Relaxed crystal structures

Li8BaPd (Fm-3m), relaxed in r2SCAN:
{"group": "Fm-3m", "cell": {"a": 10.063}, "sites": [["Pd", "4a", 0, 0, 0], ["Ba", "4b", 0.5, 0.5, 0.5], ["Li", "32f", 0.1437, 0.1437, 0.1437]]}

Li6BaPd (Immm), relaxed in r2SCAN:
{"group": "Immm", "cell": {"a": 12.08, "b": 6.504, "c": 4.834}, "sites": [["Pd", "2a", 0, 0, 0], ["Ba", "2b", 0, 0.5, 0.5], ["Li", "8n", 0.1776, 0.2222, 0], ["Li", "4f", 0.3866, 0.5, 0]]}

Li6BaPd (Imm2), no spin, relaxed in r2SCAN:
{"group": "Imm2", "cell": {"a": 4.579, "b": 11.333, "c": 7.674}, "sites": [["Li", "4d", 0, 0.1206, 0], ["Li", "4d", 0, 0.2849, 0.317], ["Li", "4d", 0, 0.3726, 0.7037], ["Ba", "2a", 0, 0, 0.5888], ["Pd", "2b", 0, 0.5, 0.4168]]}

Li6BaPd (Imm2), relaxed in r2SCAN:
{"group": "Imm2", "cell": {"a": 4.583, "b": 11.309, "c": 7.681}, "sites": [["Li", "4d", 0, 0.1208, 0], ["Li", "4d", 0, 0.2848, 0.3171], ["Li", "4d", 0, 0.3724, 0.7032], ["Ba", "2a", 0, 0, 0.5893], ["Pd", "2b", 0, 0.5, 0.4163]]}

Li6BaPd (Cm), relaxed in r2SCAN:
{"group": "Cm", "cell": {"a": 13.619, "b": 4.486, "c": 7.534, "beta": 121.83}, "sites": [["Li", "2a", 0, 0, 0], ["Li", "2a", 0.0761, 0, 0.5747], ["Li", "2a", 0.3136, 0, 0.981], ["Li", "2a", 0.5406, 0, 0.285], ["Li", "2a", 0.6526, 0, 0.9781], ["Li", "2a", 0.7536, 0, 0.7459], ["Ba", "2a", 0.3356, 0, 0.4461], ["Pd", "2a", 0.8878, 0, 0.1879]]}

Li7Ba3Pd2 (P-3m1), no spin, relaxed in r2SCAN:
{"group": "P-3m1", "cell": {"a": 4.538, "c": 19.188}, "sites": [["Ba", "1a", 0, 0, 0], ["Ba", "2d", "1/3", "2/3", 0.2076], ["Pd", "2d", "1/3", "2/3", 0.6896], ["Li", "2c", 0, 0, 0.3378], ["Li", "2d", "1/3", "2/3", 0.384], ["Li", "2d", "1/3", "2/3", 0.5571], ["Li", "1b", 0, 0, 0.5]]}

Li7Ba2Pd (R3m), no spin, relaxed in r2SCAN:
{"group": "R3m", "cell": {"a": 4.634, "c": 45.442}, "sites": [["Ba", "3a", 0, 0, 0], ["Ba", "3a", 0, 0, 0.2429], ["Pd", "3a", 0, 0, 0.7094], ["Li", "3a", 0, 0, 0.387], ["Li", "3a", 0, 0, 0.0738], ["Li", "3a", 0, 0, 0.7648], ["Li", "3a", 0, 0, 0.4541], ["Li", "3a", 0, 0, 0.1452], ["Li", "3a", 0, 0, 0.8337], ["Li", "3a", 0, 0, 0.5196]]}

Li7Ba2Pd (R3m), relaxed in r2SCAN:
{"group": "R3m", "cell": {"a": 4.625, "c": 45.404}, "sites": [["Ba", "3a", 0, 0, 0], ["Ba", "3a", 0, 0, 0.2441], ["Pd", "3a", 0, 0, 0.7098], ["Li", "3a", 0, 0, 0.3873], ["Li", "3a", 0, 0, 0.0741], ["Li", "3a", 0, 0, 0.7652], ["Li", "3a", 0, 0, 0.4549], ["Li", "3a", 0, 0, 0.146], ["Li", "3a", 0, 0, 0.8342], ["Li", "3a", 0, 0, 0.5214]]}

Li7Ba2Pd (R3m), relaxed in PBEsol:
{"group": "R3m", "cell": {"a": 4.545, "c": 44.416}, "sites": [["Ba", "3a", 0, 0, 0], ["Ba", "3a", 0, 0, 0.2458], ["Pd", "3a", 0, 0, 0.7092], ["Li", "3a", 0, 0, 0.3871], ["Li", "3a", 0, 0, 0.0744], ["Li", "3a", 0, 0, 0.7661], ["Li", "3a", 0, 0, 0.4559], ["Li", "3a", 0, 0, 0.1473], ["Li", "3a", 0, 0, 0.8355], ["Li", "3a", 0, 0, 0.523]]}
